Relaxed structures from a DFT study of Si substituting for Co at the coincidence interface of B20 CoSi(001) with Ti-terminated TiN(111)

They can include metastable forms and reference structures, such as a clean host or a free molecule. Learned potentials proposed many of the starting structures, and made any amorphous part.

A periodic cell (Co71N45Si73Ti60), relaxed in r2SCAN with the first 54 atoms held:
249
Lattice="8.7644 0 0 -4.3822 13.1466 0 -0.7296 0.1152 23.0593" pbc="T T T"
N 1.45 0.997 18.618
N 7.294 0.954 18.637
N 2.917 3.534 18.581
N 0.014 3.611 18.566
N 5.823 3.569 18.634
N -1.472 6.168 18.585
N 1.44 6.208 18.599
N 4.365 6.162 18.616
N 4.38 0.949 18.683
N -2.945 8.817 18.679
N -0.006 8.824 18.674
N 2.901 8.774 18.662
N -1.475 11.44 18.699
N -4.361 11.509 18.673
N 1.457 11.472 18.734
Ti 2.895 5.268 19.647
Ti -1.435 2.768 19.661
Ti -1.472 7.897 19.737
Ti 2.973 10.552 19.706
Ti 0.004 0.122 19.779
Ti 2.877 0.099 19.753
Ti 4.371 2.693 19.843
Ti 1.453 2.789 19.82
Ti 5.835 5.296 19.815
Ti -0.015 5.352 19.8
Ti 4.337 7.865 19.83
Ti -2.953 10.542 19.849
Ti 1.444 7.903 19.906
Ti -0.01 10.596 19.942
Ti 1.472 13.241 19.915
Co -0.924 4.048 21.729
Co 3.558 4.154 21.725
Si 2.731 1.835 21.796
Si -1.687 6.347 21.818
Si 2.69 6.474 21.803
Si 6.923 1.785 21.872
Co -0.784 8.612 21.863
Co 3.519 8.699 21.856
Co -0.718 12.825 21.891
Co 3.406 12.785 21.879
Si -1.666 10.73 22
Si 2.469 10.727 22.034
Si 1.313 4.169 22.196
Si -3.056 12.839 22.184
Si 5.69 4.057 22.405
Si -3.041 8.518 22.393
Co 0.435 1.923 22.494
Co 0.453 6.366 22.608
Co 4.849 6.366 22.59
Si 1.326 8.508 22.609
Co 4.795 1.92 22.721
Co -3.926 10.729 22.677
Si 1.307 12.811 22.71
Co 0.402 10.696 22.89
Co -1.027 5.253 0.843
Co 3.335 5.261 0.803
Co 3.312 0.837 0.855
Co 7.764 0.876 0.943
Si -0.126 3.101 0.873
Si 4.189 3.125 0.885
Si -0.158 7.501 0.943
Si 4.247 7.52 0.929
Co -1.063 9.616 0.975
Co 3.35 9.65 1.017
Si 4.253 11.868 1.021
Si -0.196 11.885 1.052
Si 1.211 0.912 1.693
Si 1.215 5.286 1.664
Si 5.588 5.294 1.653
Si 5.573 0.921 1.775
Co 2.082 3.045 1.759
Co 6.483 3.054 1.769
Co -2.303 7.445 1.799
Co 2.089 7.441 1.809
Si -3.18 9.687 1.77
Si 1.2 9.672 1.863
Co -2.309 11.824 1.876
Co 2.089 11.829 1.906
Co -0.105 3.975 3.033
Co 4.271 3.986 3.029
Si 3.383 1.742 3.114
Si 7.788 1.744 3.131
Si -0.975 6.114 3.076
Si 3.399 6.117 3.075
Co -0.135 8.348 3.114
Co 4.266 8.361 3.109
Co -0.126 12.757 3.145
Co 4.278 12.758 3.137
Si -1.001 10.506 3.199
Si 3.404 10.516 3.211
Si 2.031 3.927 3.89
Si 6.429 3.922 3.874
Co 5.537 6.188 3.931
Co 1.166 1.786 3.996
Co 5.533 1.786 3.991
Co 1.155 6.169 3.955
Si -2.36 8.319 3.954
Si 2.028 8.318 3.961
Si -2.365 12.698 3.994
Si 2.024 12.699 4.006
Co -3.229 10.551 4.057
Co 1.143 10.556 4.065
Co -1.013 5.265 5.22
Co 3.348 5.26 5.22
Co 3.341 0.876 5.295
Co 7.736 0.875 5.295
Si -0.164 3.098 5.281
Si 4.212 3.102 5.286
Si -0.174 7.505 5.317
Si 4.214 7.493 5.315
Co -1.075 9.62 5.336
Co 3.35 9.635 5.34
Si -0.177 11.874 5.386
Si 4.219 11.879 5.386
Si 5.603 5.229 5.932
Si 5.587 0.903 6.147
Co 6.459 3.043 6.132
Si 1.206 5.286 6.066
Si 1.197 0.916 6.169
Co 2.098 3.052 6.161
Co 2.031 7.488 6.156
Si -3.198 9.69 6.206
Si 1.194 9.704 6.199
Co 2.078 11.828 6.249
Co -2.33 7.356 6.313
Co -2.312 11.82 6.261
Co -0.087 3.947 7.39
Co 4.384 4.109 7.412
Si -0.841 6.1 7.44
Si 3.263 6.145 7.401
Si 3.383 1.73 7.518
Co 4.301 8.282 7.512
Co -0.119 8.374 7.486
Co -0.094 12.746 7.517
Co 4.274 12.752 7.524
Si 7.795 1.716 7.573
Si -0.978 10.535 7.632
Si 3.4 10.518 7.609
Co 5.56 1.77 8.344
Si 6.529 3.808 8.281
Si 2.006 3.906 8.254
Co 1.15 6.192 8.336
Si 5.558 6.194 8.277
Co 1.125 1.813 8.436
Si 2.007 8.319 8.36
Si -2.28 8.449 8.368
Si -2.382 12.691 8.407
Si 2.063 12.699 8.42
Co -3.251 10.56 8.482
Co 1.154 10.557 8.452
Co 3.335 5.259 9.441
Co 3.338 0.866 9.638
Si 4.225 3.114 9.637
Co -1.039 5.194 9.566
Co 3.346 9.585 9.728
Si 4.146 7.471 9.807
Co -0.992 9.59 9.826
Co 7.74 0.86 9.853
Si -0.169 7.375 10.043
Si -0.154 11.882 9.968
Si -0.145 3.089 10.218
Si 4.229 11.774 10.16
Si 1.24 5.179 10.36
Co -2.435 7.191 10.352
Si 5.468 1.007 10.497
Co 2.196 3.101 10.451
Co 6.317 3.166 10.477
Si 5.26 5.161 10.506
Co 2.081 7.302 10.507
Si 1.225 9.589 10.55
Si 1.27 0.947 10.563
Si -3.185 9.466 10.556
Co -2.294 11.787 10.632
Co 1.997 11.885 10.63
Ti 4.388 2.693 12.448
Ti 2.922 5.328 12.42
Ti 2.908 0.086 12.52
Ti -0.029 5.386 12.502
Ti 4.372 8.021 12.461
Ti -1.494 8.059 12.524
Ti -0.01 10.631 12.546
Ti -4.394 13.144 12.537
Ti 7.307 2.648 12.587
Ti 1.414 2.682 12.605
Ti 1.438 8.028 12.629
Ti 2.906 10.579 12.566
Ti 5.895 5.381 12.725
Ti -2.941 10.657 12.707
Ti 1.485 13.159 12.705
N -0.015 1.784 13.743
N 2.921 1.831 13.675
N 5.831 1.824 13.732
N -1.433 4.406 13.696
N 1.448 4.486 13.663
N 4.38 4.454 13.663
N -0.029 7.112 13.693
N 2.915 7.101 13.685
N 5.826 7.165 13.705
N -1.476 9.755 13.738
N -0.019 12.359 13.732
N 4.362 9.72 13.758
N 1.45 9.761 13.78
N 2.93 12.311 13.793
N -2.924 12.392 13.774
Ti 1.457 0.953 14.934
Ti 4.363 0.963 14.945
Ti -0.018 3.596 14.929
Ti 2.933 3.596 14.86
Ti 5.831 3.556 14.903
Ti -1.468 6.219 14.915
Ti 1.457 6.207 14.867
Ti 4.355 6.217 14.89
Ti -2.935 8.837 14.94
Ti 2.916 8.84 14.943
Ti -0.025 8.851 14.942
Ti 7.309 0.942 14.961
Ti -1.444 11.481 14.962
Ti 1.437 11.454 14.969
Ti 4.361 11.484 14.994
N -0.006 5.347 16.147
N 2.913 5.337 16.13
N 1.467 2.712 16.157
N 4.37 2.704 16.154
N 7.292 2.703 16.162
N 5.828 5.341 16.153
N -1.475 7.966 16.185
N 1.444 7.969 16.186
N 4.369 7.962 16.178
N -2.925 10.589 16.222
N -0.013 10.587 16.228
N 2.909 10.578 16.216
N -4.386 13.221 16.204
N -1.457 13.214 16.201
N 1.442 13.213 16.216
Ti 0.007 1.824 17.405
Ti 2.916 1.831 17.418
Ti 5.825 1.816 17.423
Ti 1.443 4.445 17.358
Ti 4.392 4.443 17.402
Ti -1.481 4.47 17.405
Ti -0.002 7.083 17.417
Ti 2.904 7.091 17.419
Ti 5.818 7.08 17.428
Ti -2.932 12.328 17.433
Ti -1.467 9.726 17.485
Ti 1.436 9.719 17.486
Ti 4.374 9.708 17.468
Ti 0.005 12.33 17.508
Ti 2.906 12.356 17.473

A periodic cell (Co71N45Si73Ti60), relaxed in r2SCAN with the first 54 atoms held:
249
Lattice="8.7644 0 0 -4.3822 13.1466 0 -0.7296 0.1152 23.0593" pbc="T T T"
N 1.45 0.997 18.618
N 7.294 0.954 18.637
N 2.917 3.534 18.581
N 0.014 3.611 18.566
N 5.823 3.569 18.634
N -1.472 6.168 18.585
N 1.44 6.208 18.599
N 4.365 6.162 18.616
N 4.38 0.949 18.683
N -2.945 8.817 18.679
N -0.006 8.824 18.674
N 2.901 8.774 18.662
N -1.475 11.44 18.699
N -4.361 11.509 18.673
N 1.457 11.472 18.734
Ti 2.895 5.268 19.647
Ti -1.435 2.768 19.661
Ti -1.472 7.897 19.737
Ti 2.973 10.552 19.706
Ti 0.004 0.122 19.779
Ti 2.877 0.099 19.753
Ti 4.371 2.693 19.843
Ti 1.453 2.789 19.82
Ti 5.835 5.296 19.815
Ti -0.015 5.352 19.8
Ti 4.337 7.865 19.83
Ti -2.953 10.542 19.849
Ti 1.444 7.903 19.906
Ti -0.01 10.596 19.942
Ti 1.472 13.241 19.915
Co -0.924 4.048 21.729
Co 3.558 4.154 21.725
Si 2.731 1.835 21.796
Si -1.687 6.347 21.818
Si 2.69 6.474 21.803
Si 6.923 1.785 21.872
Co -0.784 8.612 21.863
Co 3.519 8.699 21.856
Co -0.718 12.825 21.891
Co 3.406 12.785 21.879
Si -1.666 10.73 22
Si 2.469 10.727 22.034
Si 1.313 4.169 22.196
Si -3.056 12.839 22.184
Si 5.69 4.057 22.405
Si -3.041 8.518 22.393
Co 0.435 1.923 22.494
Co 0.453 6.366 22.608
Co 4.849 6.366 22.59
Si 1.326 8.508 22.609
Co 4.795 1.92 22.721
Co -3.926 10.729 22.677
Si 1.307 12.811 22.71
Co 0.402 10.696 22.89
Co -1.037 5.251 0.846
Co 3.328 5.258 0.805
Co 3.305 0.836 0.853
Co 7.755 0.877 0.944
Si -0.136 3.101 0.878
Si 4.183 3.123 0.888
Si -0.164 7.492 0.947
Si 4.242 7.512 0.932
Co -1.067 9.61 0.974
Co 3.345 9.646 1.015
Si -0.201 11.882 1.05
Si 4.247 11.866 1.02
Si 1.202 0.911 1.693
Si 1.206 5.282 1.671
Si 5.58 5.29 1.667
Si 5.565 0.921 1.777
Co 2.072 3.044 1.76
Co 6.473 3.055 1.781
Co -2.308 7.433 1.805
Co 2.086 7.429 1.812
Si -3.186 9.677 1.768
Si 1.195 9.662 1.862
Co -2.316 11.82 1.869
Co 2.082 11.825 1.903
Co -0.122 3.977 3.04
Co 4.253 3.98 3.032
Si 3.368 1.74 3.114
Si 7.771 1.747 3.137
Si -0.997 6.103 3.101
Si 3.392 6.107 3.096
Co -0.139 8.336 3.116
Co 4.258 8.35 3.106
Co -0.136 12.754 3.138
Co 4.263 12.757 3.131
Si -1.009 10.495 3.192
Si 3.393 10.507 3.205
Si 2.011 3.924 3.9
Si 6.395 3.927 3.908
Co 1.144 1.782 3.994
Co 5.518 1.784 3.996
Co 1.141 6.158 3.972
Co 5.523 6.158 3.97
Si -2.366 8.3 3.955
Si 2.017 8.299 3.967
Co -3.239 10.546 4.044
Si -2.382 12.692 3.983
Si 2.008 12.692 4.002
Co 1.133 10.546 4.058
Co 3.33 5.245 5.241
Co 3.319 0.862 5.283
Co 7.714 0.869 5.29
Si -0.187 3.1 5.295
Si 4.194 3.1 5.282
Co -1.053 5.243 5.251
Si -0.181 7.477 5.331
Si 4.203 7.485 5.314
Co -1.065 9.621 5.326
Co 3.326 9.629 5.322
Si -0.192 11.862 5.375
Si 4.199 11.873 5.377
Si 5.57 0.896 6.142
Co 2.05 3.037 6.146
Si 1.18 5.29 6.1
Si 5.584 5.284 6.104
Si 1.166 0.904 6.159
Co 6.45 3.04 6.159
Co -2.329 7.418 6.187
Co 2.046 7.451 6.179
Si -3.207 9.685 6.171
Si 1.18 9.68 6.193
Co -2.333 11.813 6.245
Co 2.06 11.812 6.243
Co -0.148 3.968 7.415
Co 4.274 3.975 7.391
Si 3.386 6.127 7.438
Si 3.353 1.707 7.487
Si -1.008 6.1 7.526
Co -0.144 8.345 7.493
Co 4.247 8.348 7.478
Co -0.119 12.728 7.498
Co 4.243 12.746 7.523
Si 7.76 1.732 7.59
Si -1.003 10.513 7.612
Si 3.376 10.511 7.604
Si 1.962 3.902 8.231
Co 5.547 1.745 8.325
Si 6.425 3.918 8.286
Co 1.11 6.169 8.32
Si 2.005 8.304 8.337
Si -2.352 8.364 8.252
Co 1.094 1.806 8.426
Co 5.558 6.214 8.448
Co 1.126 10.539 8.443
Si -2.413 12.672 8.382
Si 2.035 12.684 8.404
Co -3.26 10.54 8.461
Co 3.268 5.2 9.458
Co 3.296 0.829 9.616
Si 4.16 3.014 9.579
Co -1.077 5.217 9.715
Si 4.108 7.434 9.704
Co 3.329 9.58 9.735
Co 7.712 0.836 9.849
Co -1.085 9.493 9.777
Si -0.067 7.427 9.919
Si -0.187 11.846 9.94
Si 4.194 11.791 10.114
Si -0.165 3.059 10.173
Co 6.303 3.053 10.45
Si 5.198 4.958 10.416
Si 1.208 5.17 10.376
Si 5.415 0.941 10.471
Co 2.164 3.078 10.451
Si -2.346 6.989 10.546
Co 2.083 7.298 10.506
Si 1.2 9.593 10.545
Si 1.245 0.932 10.556
Si -3.242 9.585 10.554
Co -2.317 11.776 10.61
Co 1.961 11.864 10.618
Ti 4.394 2.704 12.434
Ti 2.929 5.338 12.41
Ti 4.394 8.015 12.406
Ti 2.916 0.091 12.505
Ti -0.021 5.399 12.543
Ti -0.013 10.631 12.545
Ti -4.386 13.147 12.545
Ti 1.416 2.687 12.597
Ti 7.312 2.662 12.582
Ti 5.909 5.394 12.645
Ti 1.454 8.033 12.629
Ti -1.456 8.079 12.588
Ti 2.915 10.578 12.56
Ti -2.932 10.657 12.731
Ti 1.495 13.168 12.698
N 4.386 4.463 13.643
N -0.013 1.786 13.737
N 2.925 1.836 13.666
N 5.835 1.833 13.718
N -1.436 4.422 13.688
N 1.456 4.49 13.664
N -0.011 7.119 13.709
N 2.927 7.107 13.678
N 5.836 7.162 13.728
N -0.011 12.367 13.725
N 4.371 9.717 13.757
N -1.468 9.768 13.759
N 1.461 9.768 13.775
N 2.934 12.313 13.788
N -2.917 12.399 13.773
Ti 1.459 0.958 14.93
Ti 4.37 0.971 14.939
Ti -0.013 3.593 14.925
Ti 2.938 3.599 14.854
Ti 5.833 3.572 14.88
Ti -1.456 6.216 14.913
Ti 1.459 6.218 14.875
Ti 4.365 6.219 14.871
Ti 2.928 8.842 14.937
Ti 7.312 0.947 14.959
Ti -2.933 8.839 14.95
Ti -0.013 8.855 14.951
Ti -1.439 11.485 14.966
Ti 1.444 11.46 14.965
Ti 4.361 11.491 14.997
N 4.375 2.709 16.148
N -0.002 5.349 16.148
N 2.922 5.339 16.124
N 5.829 5.343 16.144
N 1.471 2.717 16.152
N 7.291 2.708 16.157
N -1.471 7.966 16.189
N 1.451 7.971 16.189
N 4.372 7.96 16.177
N -2.921 10.592 16.222
N -0.008 10.592 16.23
N 2.911 10.581 16.215
N -4.384 13.224 16.203
N -1.454 13.219 16.197
N 1.443 13.217 16.213
Ti 0.01 1.825 17.404
Ti 2.916 1.833 17.416
Ti 5.825 1.818 17.421
Ti 1.443 4.446 17.356
Ti 4.394 4.442 17.398
Ti -1.48 4.47 17.402
Ti -0.001 7.086 17.423
Ti 2.908 7.092 17.42
Ti 5.819 7.079 17.426
Ti -2.931 12.331 17.434
Ti -1.465 9.728 17.488
Ti 1.439 9.72 17.485
Ti 4.375 9.71 17.469
Ti 0.008 12.333 17.507
Ti 2.906 12.358 17.471

A periodic cell (Co72N45Si72Ti60), relaxed in r2SCAN with the first 54 atoms held:
249
Lattice="8.7644 0 0 -4.3822 13.1466 0 -0.7296 0.1152 23.0593" pbc="T T T"
N 1.45 0.997 18.618
N 7.294 0.954 18.637
N 2.917 3.534 18.581
N 0.014 3.611 18.566
N 5.823 3.569 18.634
N -1.472 6.168 18.585
N 1.44 6.208 18.599
N 4.365 6.162 18.616
N 4.38 0.949 18.683
N -2.945 8.817 18.679
N -0.006 8.824 18.674
N 2.901 8.774 18.662
N -1.475 11.44 18.699
N -4.361 11.509 18.673
N 1.457 11.472 18.734
Ti 2.895 5.268 19.647
Ti -1.435 2.768 19.661
Ti -1.472 7.897 19.737
Ti 2.973 10.552 19.706
Ti 0.004 0.122 19.779
Ti 2.877 0.099 19.753
Ti 4.371 2.693 19.843
Ti 1.453 2.789 19.82
Ti 5.835 5.296 19.815
Ti -0.015 5.352 19.8
Ti 4.337 7.865 19.83
Ti -2.953 10.542 19.849
Ti 1.444 7.903 19.906
Ti -0.01 10.596 19.942
Ti 1.472 13.241 19.915
Co -0.924 4.048 21.729
Co 3.558 4.154 21.725
Si 2.731 1.835 21.796
Si -1.687 6.347 21.818
Si 2.69 6.474 21.803
Si 6.923 1.785 21.872
Co -0.784 8.612 21.863
Co 3.519 8.699 21.856
Co -0.718 12.825 21.891
Co 3.406 12.785 21.879
Si -1.666 10.73 22
Si 2.469 10.727 22.034
Si 1.313 4.169 22.196
Si -3.056 12.839 22.184
Si 5.69 4.057 22.405
Si -3.041 8.518 22.393
Co 0.435 1.923 22.494
Co 0.453 6.366 22.608
Co 4.849 6.366 22.59
Si 1.326 8.508 22.609
Co 4.795 1.92 22.721
Co -3.926 10.729 22.677
Si 1.307 12.811 22.71
Co 0.402 10.696 22.89
Co -1.03 5.251 0.847
Co 3.334 5.258 0.806
Co 3.312 0.838 0.857
Co 7.762 0.877 0.945
Si -0.129 3.102 0.881
Si 4.19 3.124 0.892
Si -0.156 7.495 0.949
Si 4.249 7.514 0.934
Co -1.06 9.612 0.976
Co 3.353 9.648 1.016
Si 4.255 11.868 1.023
Si -0.193 11.886 1.054
Si 1.211 0.914 1.698
Si 1.215 5.283 1.673
Si 5.589 5.292 1.67
Si 5.575 0.925 1.781
Co 2.082 3.044 1.768
Co 6.481 3.055 1.786
Co -2.299 7.435 1.809
Co 2.095 7.43 1.814
Si -3.176 9.682 1.771
Si 1.206 9.666 1.864
Co -2.306 11.823 1.875
Co 2.093 11.829 1.907
Co -0.107 3.977 3.043
Co 4.268 3.982 3.039
Si 3.384 1.745 3.124
Si 7.785 1.75 3.142
Si -0.982 6.105 3.102
Si 3.406 6.11 3.099
Co -0.121 8.34 3.116
Co 4.273 8.353 3.108
Co -0.12 12.759 3.145
Co 4.279 12.761 3.137
Si -0.992 10.501 3.196
Si 3.409 10.511 3.209
Si 2.027 3.927 3.907
Si 6.41 3.93 3.916
Co 1.16 1.786 4.003
Co 5.534 1.79 4.007
Co 1.156 6.162 3.974
Co 5.538 6.161 3.973
Si -2.349 8.308 3.957
Si 2.037 8.303 3.971
Co -3.222 10.553 4.049
Si -2.362 12.698 3.993
Si 2.025 12.698 4.011
Co 1.151 10.552 4.063
Co -1.03 5.244 5.249
Co 3.35 5.247 5.246
Co 3.342 0.87 5.295
Co 7.731 0.873 5.299
Si -0.173 3.101 5.306
Si 4.22 3.11 5.303
Si -0.155 7.487 5.331
Si 4.225 7.489 5.32
Co -1.038 9.63 5.329
Co 3.351 9.631 5.327
Si -0.167 11.871 5.386
Si 4.221 11.877 5.387
Si 1.202 5.29 6.102
Si 5.609 5.295 6.11
Si 1.192 0.908 6.168
Si 5.592 0.909 6.159
Co 2.076 3.04 6.155
Co 6.464 3.054 6.185
Co -2.299 7.441 6.177
Co 2.07 7.447 6.185
Si -3.179 9.694 6.18
Si 1.212 9.686 6.197
Co -2.306 11.818 6.258
Co 2.088 11.817 6.256
Co -0.121 3.968 7.421
Co 4.292 4.002 7.427
Si 3.389 1.734 7.517
Si -0.972 6.107 7.499
Si 3.409 6.134 7.457
Co 4.285 8.346 7.482
Co -0.104 8.357 7.492
Co -0.089 12.74 7.514
Co 4.276 12.752 7.529
Si 7.778 1.742 7.601
Si -0.963 10.523 7.616
Si 3.413 10.506 7.625
Si 1.982 3.894 8.24
Co 5.562 1.772 8.345
Si 6.404 3.965 8.338
Co 1.119 6.18 8.326
Si 2.046 8.301 8.343
Si -2.309 8.367 8.266
Co 1.126 1.795 8.428
Co 5.623 6.239 8.352
Si -2.376 12.678 8.4
Si 2.063 12.693 8.409
Co -3.227 10.538 8.48
Co 1.174 10.541 8.451
Co 3.215 5.215 9.478
Co 3.35 0.852 9.63
Si 4.247 3.13 9.667
Co -1.005 5.199 9.667
Si 4.165 7.316 9.73
Co 7.754 0.818 9.837
Co -1.011 9.528 9.766
Co 3.398 9.514 9.758
Si -0.043 7.443 9.931
Si -0.139 11.864 9.946
Si -0.124 3.034 10.134
Si 4.24 11.743 10.157
Si 1.2 5.148 10.383
Si 5.472 0.962 10.474
Co 6.402 3.042 10.492
Co 2.191 3.053 10.452
Co 5.225 5.067 10.508
Si -2.284 6.874 10.527
Co 2.105 7.289 10.505
Si 1.256 9.595 10.547
Si 1.279 0.916 10.555
Si -3.156 9.517 10.555
Co -2.271 11.768 10.619
Co 2.006 11.872 10.628
Ti 4.395 2.719 12.413
Ti 2.907 5.337 12.412
Ti 4.377 7.998 12.394
Ti 2.915 0.093 12.514
Ti -0.048 5.405 12.532
Ti -0.014 10.625 12.533
Ti -4.388 13.139 12.537
Ti 1.414 2.692 12.596
Ti 7.307 2.654 12.566
Ti 5.853 5.349 12.617
Ti 1.442 8.03 12.625
Ti -1.486 8.069 12.565
Ti 2.915 10.569 12.564
Ti -2.944 10.652 12.721
Ti 1.488 13.163 12.703
N -0.014 1.782 13.732
N 2.921 1.838 13.663
N 5.831 1.826 13.717
N -1.458 4.433 13.679
N 1.441 4.492 13.662
N 4.368 4.452 13.662
N -0.024 7.118 13.704
N 2.916 7.101 13.671
N 5.825 7.142 13.709
N -1.476 9.767 13.748
N -0.016 12.359 13.724
N 4.365 9.711 13.755
N 1.454 9.763 13.775
N 2.932 12.31 13.789
N -2.92 12.397 13.77
Ti 1.454 0.957 14.928
Ti 4.365 0.968 14.94
Ti -0.02 3.597 14.918
Ti 2.921 3.588 14.857
Ti 5.833 3.557 14.881
Ti -1.463 6.22 14.918
Ti 1.455 6.213 14.871
Ti 4.357 6.22 14.868
Ti -2.938 8.838 14.94
Ti 2.923 8.837 14.935
Ti -0.021 8.853 14.942
Ti 7.312 0.944 14.955
Ti -1.444 11.483 14.961
Ti 1.439 11.457 14.964
Ti 4.359 11.488 14.995
N 4.369 2.706 16.145
N -0.009 5.348 16.144
N 2.915 5.34 16.122
N 5.825 5.341 16.143
N 1.465 2.713 16.153
N 7.289 2.706 16.155
N -1.477 7.965 16.183
N 1.446 7.97 16.186
N 4.369 7.958 16.174
N -2.925 10.59 16.22
N -0.012 10.589 16.227
N 2.909 10.579 16.213
N -4.386 13.222 16.201
N -1.456 13.217 16.196
N 1.442 13.216 16.211
Ti 0.008 1.826 17.4
Ti 2.916 1.832 17.416
Ti 5.824 1.817 17.419
Ti 1.438 4.448 17.354
Ti 4.392 4.442 17.393
Ti -1.484 4.47 17.401
Ti -0.004 7.084 17.417
Ti 2.905 7.092 17.421
Ti 5.816 7.078 17.424
Ti -2.932 12.331 17.432
Ti -1.467 9.724 17.484
Ti 1.438 9.72 17.485
Ti 4.374 9.708 17.466
Ti 0.006 12.331 17.506
Ti 2.905 12.357 17.471
